Relaxed structures from a DFT study of SiMe3(NMe2) adsorbed on a free monolayer of WSe2

They can include metastable forms and reference structures, such as a clean host or a free molecule. Learned potentials proposed many of the starting structures, and made any amorphous part.

A slab (C5H15NSe32SiW16), relaxed in r2SCAN+rVV10 with the first atom held:
70
Lattice="13.1999 0 0 -6.5999 11.4314 0 0 0 24" pbc="T T F"
Se 1.65 0.953 5
Se 4.952 0.952 5.003
Se 8.252 0.953 5.005
Se 11.549 0.953 5.001
Se -0.001 3.812 5.001
Se 3.301 3.812 5.002
Se 6.601 3.811 5.004
Se 9.902 3.809 5.006
Se -1.649 6.668 5.005
Se 1.651 6.669 5.004
Se 4.95 6.669 5.005
Se 8.251 6.668 5.004
Se -3.299 9.525 5.003
Se 0.001 9.526 5.004
Se 3.3 9.525 5.004
Se 6.6 9.525 5.003
W -0.001 1.906 6.665
W 3.301 1.906 6.665
W 6.601 1.905 6.668
W 9.902 1.903 6.67
W -1.647 4.763 6.67
W 1.65 4.763 6.666
W 4.951 4.763 6.668
W 8.25 4.763 6.668
W -3.3 7.621 6.669
W 0.001 7.621 6.669
W 3.301 7.621 6.67
W 6.601 7.621 6.669
W -4.949 10.478 6.665
W -1.65 10.479 6.668
W 1.651 10.478 6.669
W 4.951 10.479 6.666
Se 1.65 0.954 8.324
Se 4.949 0.953 8.332
Se 8.249 0.951 8.333
Se 11.557 0.951 8.334
Se 0.003 3.806 8.333
Se 3.299 3.81 8.332
Se 6.601 3.81 8.334
Se 9.9 3.81 8.332
Se -1.649 6.67 8.334
Se 1.65 6.666 8.334
Se 4.951 6.668 8.334
Se 8.251 6.668 8.334
Se -3.301 9.527 8.333
Se 0 9.526 8.333
Se 3.302 9.528 8.334
Se 6.6 9.528 8.332
H 9.979 1.84 10.705
H -1.58 4.697 10.749
H 1.768 2.372 11.014
H 0.673 0.247 11.052
H 0.923 3.826 11.548
H 12.203 0.108 11.604
N -0.222 2.064 11.613
C 1.047 2.76 11.744
C -0.053 0.629 11.779
C 10.048 1.88 11.793
C -1.703 4.589 11.828
H -2.676 5.012 12.092
H 10.011 0.855 12.169
H 9.154 2.392 12.161
H -0.941 5.2 12.316
Si 11.576 2.797 12.352
H 1.502 2.643 12.742
H 0.313 0.352 12.781
C -1.531 2.716 14.224
H 11.708 1.683 14.578
H -0.643 3.229 14.602
H 10.797 3.187 14.685

A slab (C5H15NSe32SiW16), relaxed in r2SCAN+rVV10 with the first atom held:
70
Lattice="13.1999 0 0 -6.5999 11.4314 0 0 0 24" pbc="T T F"
Se 1.65 0.953 5
Se 4.951 0.953 4.997
Se 8.251 0.953 5.001
Se 11.551 0.952 5.002
Se 0 3.809 5
Se 3.301 3.811 4.999
Se 6.599 3.81 4.997
Se 9.901 3.808 4.999
Se -1.649 6.666 4.996
Se 1.651 6.668 4.997
Se 4.95 6.667 4.997
Se 8.249 6.667 4.996
Se -3.3 9.527 4.996
Se 0.002 9.527 4.997
Se 3.301 9.526 5.001
Se 6.599 9.527 4.999
W 0.001 1.905 6.666
W 3.301 1.904 6.663
W 6.6 1.906 6.663
W 9.901 1.905 6.666
W -1.65 4.763 6.663
W 1.65 4.764 6.663
W 4.952 4.764 6.664
W 8.25 4.761 6.661
W -3.298 7.621 6.658
W 0 7.621 6.66
W 3.302 7.62 6.663
W 6.599 7.621 6.661
W -4.949 10.478 6.663
W -1.649 10.478 6.66
W 1.651 10.478 6.665
W 4.951 10.478 6.666
Se 4.951 0.949 8.326
Se 1.652 0.952 8.329
Se 8.249 0.953 8.33
Se 11.551 0.952 8.331
Se 0.001 3.812 8.329
Se 3.3 3.81 8.326
Se 6.601 3.812 8.33
Se 9.9 3.811 8.329
Se -1.65 6.669 8.326
Se 1.648 6.67 8.325
Se 4.953 6.667 8.33
Se 8.253 6.668 8.319
Se -3.299 9.524 8.326
Se -0.001 9.525 8.327
Se 3.301 9.524 8.33
Se 6.601 9.524 8.329
H 4.941 2.832 10.774
H 3.293 5.749 10.765
H 8.212 5.214 10.946
H 7.031 7.319 10.948
H 7.441 3.764 11.592
N 6.242 5.491 11.622
H 5.392 7.414 11.593
C 7.538 4.843 11.727
C 6.363 6.935 11.729
C 3.322 5.616 11.849
C 4.833 2.932 11.856
H 3.876 2.482 12.134
H 2.439 5.037 12.134
H 5.619 2.339 12.328
H 3.227 6.601 12.311
Si 4.875 4.724 12.384
H 8.031 5.026 12.696
H 6.776 7.26 12.698
C 4.991 4.795 14.256
H 5.89 4.29 14.619
H 5.022 5.826 14.615
H 4.131 4.31 14.726
